Relaxed crystal structures

Cs2ZnNi3S4 (C222), relaxed in PBEsol:
{"group": "C222", "cell": {"a": 5.42, "b": 13.731, "c": 5.42}, "sites": [["Zn", "2a", 0, 0, 0], ["Ni", "2b", 0, 0.5, 0], ["Ni", "2c", 0.5, 0, 0.5], ["Ni", "2d", 0, 0, 0.5], ["Cs", "4k", 0.25, 0.25, 0.7508], ["S", "8l", 0.2582, 0.0909, 0.2584]]}
